Relaxed surfaces of Cr3Au5 (Cmmm)

Miller indices refer to the conventional cell with roughly a = 8.0 Å, b = 8.3 Å, c = 4.1 Å. A slab's termination, or an adsorbate's site, needn't be the most stable one. Unless it was free, the lattice is the bulk crystal's, which may come from another functional.

A (001) slab with H added as an adsorbate (10 Au, 6 Cr and 1 H atoms, net moment 8.8 μB), relaxed in RPBE with the first 8 atoms held:
17
Lattice="5.7999 0 0 -0.2473 5.7946 0 0 0 20.4885" pbc="T T F"
Au 2.9 0 5.925
Au -0.124 2.897 5.925
Au 2.776 2.897 5.916
Cr 0 0 5.988
Au 1.327 1.385 7.96
Cr 4.301 1.436 7.96
Cr 1.251 4.359 7.96
Au 4.225 4.41 7.96
Au 2.785 2.876 10.007
Au 2.667 5.776 10.032
Au -0.11 2.937 10.083
Cr -0.23 5.791 10.069
Cr 4.295 1.439 12.023
Au 1.324 1.338 12.139
Cr 1.402 4.287 12.139
Au 4.347 4.402 12.195
H 2.979 4.382 13.258

A (001) slab with H added as an adsorbate (10 Au, 6 Cr and 1 H atoms, net moment 9.3 μB), relaxed in RPBE with the first 8 atoms held:
17
Lattice="5.7999 0 0 -0.2473 5.7946 0 0 0 20.4885" pbc="T T F"
Au 1.311 1.369 5.844
Au 4.241 4.426 5.844
Cr 4.283 1.454 5.951
Cr 1.27 4.341 5.951
Cr 0 0 7.96
Au 2.9 0 7.96
Au -0.124 2.897 7.96
Au 2.776 2.897 7.96
Au 1.291 1.399 10.022
Cr 4.257 1.46 10.064
Cr 1.248 4.364 10.064
Au 4.252 4.42 10.054
Au 2.823 0.025 12.07
Cr 5.682 0.103 12.067
Au 2.761 2.936 12.062
Au -0.126 2.975 12.147
H 5.721 1.584 13.22

A (001) slab (10 Au and 6 Cr atoms, net moment 9 μB), relaxed in RPBE with the first 8 atoms held:
16
Lattice="5.7999 0 0 -0.2473 5.7946 0 0 0 20.4885" pbc="T T F"
Au 2.9 0 5.925
Au -0.124 2.897 5.925
Au 2.776 2.897 5.916
Cr 0 0 5.988
Au 1.327 1.385 7.96
Cr 4.301 1.436 7.96
Cr 1.251 4.359 7.96
Au 4.225 4.41 7.96
Au -0.116 2.897 10.043
Au 2.784 2.893 10.049
Au 2.657 5.788 10.043
Cr -0.243 5.793 10.07
Cr 4.293 1.447 12.053
Cr 1.286 4.332 12.06
Au 1.321 1.362 12.168
Au 4.256 4.421 12.172

A (001) slab with CO added as an adsorbate (10 Au, 1 C, 6 Cr and 1 O atoms, net moment 8.7 μB), relaxed in RPBE with the first 8 atoms held:
18
Lattice="5.7999 0 0 -0.2473 5.7946 0 0 0 20.4885" pbc="T T F"
Au 2.9 0 5.925
Au -0.124 2.897 5.925
Au 2.776 2.897 5.916
Cr 0 0 5.988
Au 1.327 1.385 7.96
Cr 4.301 1.436 7.96
Cr 1.251 4.359 7.96
Au 4.225 4.41 7.96
Au 2.76 2.913 10.037
Au 2.925 0.03 10.052
Au 5.647 2.871 10.052
Cr -0.237 5.785 10.063
Cr 1.267 4.344 12.04
Au 1.281 1.374 12.152
Cr 4.202 1.526 12.16
Au 4.234 4.455 12.152
C 4.027 1.695 14.166
O 3.95 1.767 15.315

A (001) slab with CO added as an adsorbate (10 Au, 1 C, 6 Cr and 1 O atoms, net moment 9.3 μB), relaxed in RPBE with the first 8 atoms held:
18
Lattice="5.7999 0 0 -0.2473 5.7946 0 0 0 20.4885" pbc="T T F"
Au 1.311 1.369 5.844
Au 4.241 4.426 5.844
Cr 4.283 1.454 5.951
Cr 1.27 4.341 5.951
Cr 0 0 7.96
Au 2.9 0 7.96
Au -0.124 2.897 7.96
Au 2.776 2.897 7.96
Au 1.3 1.357 10.027
Au 4.251 4.437 10.027
Cr 4.274 1.461 10.078
Cr 1.277 4.333 10.078
Cr 5.799 0 12.07
Au 2.775 2.897 12.086
Au 5.675 2.897 12.075
Au 2.651 5.794 12.075
C 5.539 5.786 14.093
O 5.532 5.781 15.245

A (001) slab (10 Au and 6 Cr atoms, net moment 9 μB), relaxed in RPBE with the first 8 atoms held:
16
Lattice="5.7999 0 0 -0.2473 5.7946 0 0 0 20.4885" pbc="T T F"
Au 1.311 1.369 5.844
Au 4.241 4.426 5.844
Cr 4.283 1.454 5.951
Cr 1.27 4.341 5.951
Cr 0 0 7.96
Au 2.9 0 7.96
Au -0.124 2.897 7.96
Au 2.776 2.897 7.96
Au 1.323 1.381 10.029
Au 4.228 4.413 10.029
Cr 4.285 1.451 10.087
Cr 1.266 4.344 10.087
Cr 5.799 0 12.009
Au 2.775 2.897 12.101
Au 5.675 2.897 12.095
Au 2.651 5.794 12.095
